Relaxed surfaces of Ir2Cu (P-3m1)

Miller indices refer to the conventional cell with roughly a = 2.7 Å, c = 6.5 Å. A slab's termination, or an adsorbate's site, needn't be the most stable one. Unless it was free, the lattice is the bulk crystal's, which may come from another functional.

A (0001) slab with CH3 added as an adsorbate (CCu14H3Ir28), relaxed in r2SCAN with the first 21 atoms held:
46
Lattice="-1.3466 6.9974 0 -6.7332 2.3325 0 0 0 25.0766" pbc="T T F"
Ir -1.347 0.777 5.946
Ir -5.387 3.11 5.946
Ir -2.693 3.11 5.946
Ir -6.733 5.442 5.946
Ir -4.04 5.442 5.946
Ir -1.347 5.442 5.946
Ir -5.387 7.775 5.946
Ir -2.693 1.555 8.106
Ir -6.733 3.887 8.106
Ir -4.04 3.887 8.106
Ir -1.347 3.887 8.106
Ir -5.387 6.22 8.106
Ir -2.693 6.22 8.106
Ir -6.733 8.552 8.106
Cu 0 0 10.224
Cu -4.04 2.332 10.224
Cu -1.347 2.332 10.224
Cu -5.387 4.665 10.224
Cu -2.693 4.665 10.224
Cu -6.733 6.997 10.224
Cu -4.04 6.997 10.224
Ir -1.337 0.773 12.346
Ir -2.694 3.12 12.346
Ir -1.347 5.442 12.348
Ir -5.395 7.769 12.346
Ir -5.387 3.112 12.355
Ir -6.731 5.442 12.355
Ir -4.042 5.44 12.355
Ir -2.693 1.555 14.48
Ir -6.745 3.892 14.545
Ir -4.038 3.875 14.545
Ir -1.356 3.876 14.535
Ir -5.377 6.228 14.545
Ir -2.699 6.233 14.535
Ir -6.719 8.551 14.535
Cu -5.387 4.665 16.621
Cu -2.698 4.73 16.616
Cu -6.787 6.961 16.616
Cu -8.021 9.301 16.616
Cu -3.98 2.299 16.666
Cu -1.405 2.297 16.666
Cu -4.041 7.066 16.666
C -2.693 1.555 18.288
H -3.572 2.057 18.724
H -1.819 2.065 18.724
H -4.035 7.541 18.724

A (0001) slab with S added as an adsorbate (Cu14Ir28S), relaxed in r2SCAN with the first 21 atoms held:
43
Lattice="-1.3466 6.9974 0 -6.7332 2.3325 0 0 0 25.0766" pbc="T T F"
Cu 0 0 5.94
Cu -4.04 2.332 5.94
Cu -1.347 2.332 5.94
Cu -5.387 4.665 5.94
Cu -2.693 4.665 5.94
Cu -6.733 6.997 5.94
Cu -4.04 6.997 5.94
Ir -2.693 1.555 8.04
Ir -6.733 3.887 8.04
Ir -4.04 3.887 8.04
Ir -1.347 3.887 8.04
Ir -5.387 6.22 8.04
Ir -2.693 6.22 8.04
Ir -6.733 8.552 8.04
Ir -1.347 0.777 10.224
Ir -5.387 3.11 10.224
Ir -2.693 3.11 10.224
Ir -6.733 5.442 10.224
Ir -4.04 5.442 10.224
Ir -1.347 5.442 10.224
Ir -5.387 7.775 10.224
Cu -6.724 2.341 12.345
Cu -2.705 4.669 12.345
Cu -6.731 6.985 12.345
Cu -4.037 2.342 12.352
Cu -1.339 2.326 12.352
Cu -5.386 4.665 12.354
Cu -4.05 6.995 12.352
Ir -2.693 1.555 14.47
Ir -6.725 3.895 14.481
Ir -4.05 3.891 14.481
Ir -1.341 3.888 14.466
Ir -5.384 6.209 14.481
Ir -2.695 6.215 14.466
Ir -6.736 8.557 14.466
Ir -1.38 0.755 16.622
Ir -2.657 3.093 16.622
Ir -1.346 5.443 16.605
Ir -5.39 7.815 16.622
Ir -5.386 3.075 16.71
Ir -6.763 5.46 16.71
Ir -4.01 5.46 16.71
S -5.386 4.666 18.379

A (0001) slab with S added as an adsorbate (Cu14Ir28S), relaxed in r2SCAN with the first 21 atoms held:
43
Lattice="-1.3466 6.9974 0 -6.7332 2.3325 0 0 0 25.0766" pbc="T T F"
Cu 0 0 5.94
Cu -4.04 2.332 5.94
Cu -1.347 2.332 5.94
Cu -5.387 4.665 5.94
Cu -2.693 4.665 5.94
Cu -6.733 6.997 5.94
Cu -4.04 6.997 5.94
Ir -2.693 1.555 8.04
Ir -6.733 3.887 8.04
Ir -4.04 3.887 8.04
Ir -1.347 3.887 8.04
Ir -5.387 6.22 8.04
Ir -2.693 6.22 8.04
Ir -6.733 8.552 8.04
Ir -1.347 0.777 10.224
Ir -5.387 3.11 10.224
Ir -2.693 3.11 10.224
Ir -6.733 5.442 10.224
Ir -4.04 5.442 10.224
Ir -1.347 5.442 10.224
Ir -5.387 7.775 10.224
Cu -4.043 2.34 12.343
Cu -1.339 2.332 12.343
Cu -4.044 6.991 12.343
Cu -5.387 4.665 12.357
Cu -2.692 4.664 12.353
Cu -6.733 6.999 12.353
Cu -1.348 6.997 12.353
Ir -2.693 1.555 14.422
Ir -6.754 3.882 14.485
Ir -4.025 3.872 14.485
Ir -1.358 3.875 14.477
Ir -5.381 6.241 14.485
Ir -2.698 6.235 14.477
Ir -6.717 8.549 14.477
Ir -5.412 3.124 16.619
Ir -4.039 5.414 16.619
Ir -1.347 5.442 16.622
Ir -6.709 5.457 16.619
Ir -1.321 0.762 16.712
Ir -2.692 3.14 16.712
Ir -5.413 7.761 16.712
S -2.693 1.555 18.38
